Relaxed structures: Pm-3m TlBr(110) on I4/mmm La2O2Te(101)

5 cells of TlBr(110) on 4 of La2O2Te(101), with [1-1-1] along [1-1-1]; the film is strained by +4.5% and −2.3% in the plane and −0.8% along its normal. The learned potential PET-MAD placed the film on the substrate, for up to three pairs of terminations. DFT then relaxed up to 6 Å on each side of the interface, with the rest of the substrate held and the rest of the film rigid, and the same atoms of each slab alone.

The interface (35 Br, 40 La, 40 O, 20 Te and 35 Tl atoms), relaxed in r2SCAN+rVV10:
170
Lattice="2.0565 6.8511 0 -14.3955 6.8511 0 0 0 51.2" pbc="T T F"
La 0 0.404 6.871
La -10.283 7.255 6.871
La -6.17 7.255 6.871
La -2.057 7.255 6.871
O -2.057 1.404 7.007
O -12.339 8.255 7.007
O -8.226 8.255 7.007
O -4.113 8.255 7.007
Te -8.225 4.809 7.93
Te -4.112 4.809 7.93
Te 0.001 4.809 7.93
Te -10.282 11.66 7.93
O 0 1.133 8.971
O -10.282 7.984 8.971
O -6.169 7.984 8.971
O -2.056 7.984 8.971
La -2.056 2.303 9.222
La -12.339 9.154 9.222
La -8.226 9.154 9.222
La -4.113 9.154 9.222
La -10.283 6.239 10.605
La -6.17 6.239 10.605
La -2.057 6.239 10.605
La -12.339 13.09 10.605
O -12.339 7.429 10.907
O -8.226 7.429 10.907
O -4.113 7.429 10.907
O 0 7.429 10.907
Te -4.113 3.704 11.879
Te 0 3.704 11.879
Te -10.283 10.555 11.879
Te -6.169 10.555 11.879
O -10.283 6.821 12.86
O -6.169 6.821 12.86
O -2.056 6.821 12.86
O -12.339 13.672 12.86
La -2.057 1.11 13.219
La -12.339 7.961 13.219
La -8.226 7.961 13.219
La -4.113 7.961 13.219
La -10.283 5.063 14.463
La -6.169 5.063 14.463
La -2.057 5.063 14.463
La -12.339 11.914 14.463
O -12.339 6.203 14.822
O -8.226 6.203 14.822
O -4.113 6.203 14.822
O 0 6.203 14.822
Te -4.113 2.469 15.802
Te 0 2.469 15.802
Te -10.283 9.32 15.802
Te -6.169 9.32 15.802
O -10.282 5.586 16.783
O -6.17 5.586 16.783
O -2.057 5.586 16.783
O -12.339 12.437 16.783
La -12.339 6.726 17.142
La -8.226 6.726 17.142
La -4.113 6.726 17.142
La 0 6.726 17.142
La -6.169 3.829 18.386
La -2.056 3.829 18.386
La -12.339 10.68 18.386
La -8.226 10.68 18.386
O -8.226 4.969 18.745
O -4.113 4.969 18.745
O 0 4.969 18.745
O -10.283 11.82 18.745
Te 0 1.235 19.726
Te -10.282 8.086 19.726
Te -6.17 8.086 19.726
Te -2.057 8.086 19.726
O -6.176 4.349 20.704
O -2.058 4.372 20.693
O -12.333 11.204 20.707
O -8.231 11.204 20.738
La -8.209 5.507 21.047
La -4.122 5.533 21.033
La -0.013 5.531 21.038
La -10.283 12.339 21.063
La -2.07 2.637 22.338
La -12.378 9.458 22.326
La -8.203 9.48 22.416
La -4.088 9.487 22.413
O -4.095 3.813 22.663
O -0.009 3.79 22.652
O -10.301 10.589 22.716
O -6.167 10.638 22.705
Te -6.161 6.888 23.524
Te 1.999 6.872 23.576
Te -2.036 6.928 23.661
Te -10.4 6.872 23.86
O -2.05 3.3 24.605
O -6.125 3.405 24.616
O -12.413 10.085 24.604
O -8.204 10.141 24.701
La -8.125 4.404 24.936
La -0.029 4.432 24.9
La -4.09 4.485 24.906
La -10.342 11.077 24.968
Tl -2.107 1.215 26.085
Tl -8.004 7.895 26.123
Tl -12.663 8.052 26.068
Br -12.498 12.212 27.222
Br -1.959 5.25 27.295
Br -5.719 5.48 27.335
Tl -3.839 8.093 27.584
Br -10.216 9.405 27.678
Br -6.471 10.154 27.779
Tl -10.975 5.596 28.129
Br -3.828 2.073 30.101
Tl 0.809 6.685 30.174
Tl -6.462 4.263 30.321
Br -0.08 3.473 30.392
Tl -2.814 5.212 30.37
Br -9.116 6.274 30.351
Br -5.375 7.599 30.435
Tl -11.909 8.528 30.499
Tl -8.073 9.402 30.484
Br -10.713 11.831 30.503
Tl -1.955 2.784 33.142
Br -4.629 4.84 33.142
Tl -11.004 5.525 33.142
Br -0.927 6.21 33.142
Tl -7.302 6.895 33.142
Br -13.677 7.58 33.142
Tl -3.6 8.265 33.142
Br -9.976 8.95 33.142
Br -6.274 10.32 33.142
Tl -12.649 11.005 33.142
Br -3.806 2.099 35.916
Br -0.104 3.469 35.916
Tl -6.479 4.154 35.916
Tl -2.778 5.525 35.916
Br -9.153 6.21 35.916
Tl 0.924 6.895 35.916
Br -5.451 7.58 35.916
Tl -11.826 8.265 35.916
Tl -8.125 9.635 35.916
Br -10.798 11.691 35.916
Tl -1.955 2.784 38.69
Br -4.629 4.84 38.69
Tl -11.004 5.525 38.69
Br -0.927 6.21 38.69
Tl -7.302 6.895 38.69
Br -13.677 7.58 38.69
Tl -3.6 8.265 38.69
Br -9.976 8.95 38.69
Br -6.274 10.32 38.69
Tl -12.649 11.005 38.69
Br -3.812 2.103 41.548
Br -0.11 3.473 41.548
Tl -6.475 4.161 41.544
Tl -2.773 5.531 41.544
Br -9.159 6.214 41.548
Tl 0.928 6.901 41.544
Br -5.457 7.584 41.548
Tl -11.822 8.271 41.544
Tl -8.12 9.642 41.544
Br -10.804 11.694 41.548
Tl -1.964 2.779 44.258
Br -4.638 4.847 44.254
Tl -11.013 5.52 44.258
Br -0.936 6.217 44.254
Tl -7.311 6.89 44.258
Br -13.687 7.588 44.254
Tl -3.609 8.26 44.258
Br -9.985 8.958 44.254
Br -6.283 10.328 44.254
Tl -12.658 11.001 44.258

The strained slab of Pm-3m TlBr(110) alone (35 Br and 35 Tl atoms), relaxed in r2SCAN+rVV10:
70
Lattice="2.0565 6.8511 0 -14.3955 6.8511 0 0 0 30.24" pbc="T T F"
Br -4.635 4.952 6.837
Br -0.936 6.319 6.836
Br -13.686 7.692 6.838
Br -9.982 9.067 6.838
Br -6.277 10.44 6.836
Tl -1.995 2.66 6.89
Tl -11.047 5.387 6.888
Tl -7.345 6.747 6.887
Tl -3.639 8.121 6.89
Tl -12.689 10.871 6.888
Br -3.819 2.123 9.503
Br -0.12 3.494 9.505
Tl -6.477 4.128 9.511
Tl -2.771 5.509 9.512
Br -9.168 6.233 9.504
Tl 0.929 6.878 9.502
Br -5.467 7.599 9.502
Tl -11.823 8.249 9.505
Tl -8.121 9.611 9.502
Br -10.812 11.714 9.506
Tl -1.955 2.79 12.351
Br -4.628 4.845 12.351
Tl -11.003 5.53 12.351
Br -0.927 6.215 12.351
Tl -7.302 6.901 12.351
Br -13.677 7.586 12.351
Tl -3.6 8.271 12.351
Br -9.975 8.956 12.351
Br -6.274 10.326 12.351
Tl -12.649 11.011 12.351
Br -3.806 2.105 15.125
Br -0.104 3.475 15.125
Tl -6.479 4.16 15.125
Tl -2.777 5.53 15.125
Br -9.153 6.215 15.125
Tl 0.924 6.901 15.125
Br -5.451 7.586 15.125
Tl -11.826 8.271 15.125
Tl -8.124 9.641 15.125
Br -10.798 11.696 15.125
Tl -1.955 2.79 17.898
Br -4.628 4.845 17.898
Tl -11.003 5.53 17.898
Br -0.927 6.215 17.898
Tl -7.302 6.901 17.898
Br -13.677 7.586 17.898
Tl -3.6 8.271 17.898
Br -9.975 8.956 17.898
Br -6.274 10.326 17.898
Tl -12.649 11.011 17.898
Br -3.811 2.109 20.756
Br -0.11 3.479 20.756
Tl -6.475 4.166 20.752
Tl -2.773 5.537 20.752
Br -9.158 6.219 20.756
Tl 0.929 6.907 20.752
Br -5.457 7.59 20.756
Tl -11.822 8.277 20.752
Tl -8.12 9.647 20.752
Br -10.803 11.7 20.756
Tl -1.964 2.785 23.467
Br -4.638 4.853 23.463
Tl -11.012 5.525 23.467
Br -0.936 6.223 23.463
Tl -7.31 6.896 23.467
Br -13.686 7.593 23.463
Tl -3.609 8.266 23.467
Br -9.985 8.963 23.463
Br -6.283 10.334 23.463
Tl -12.657 11.006 23.467
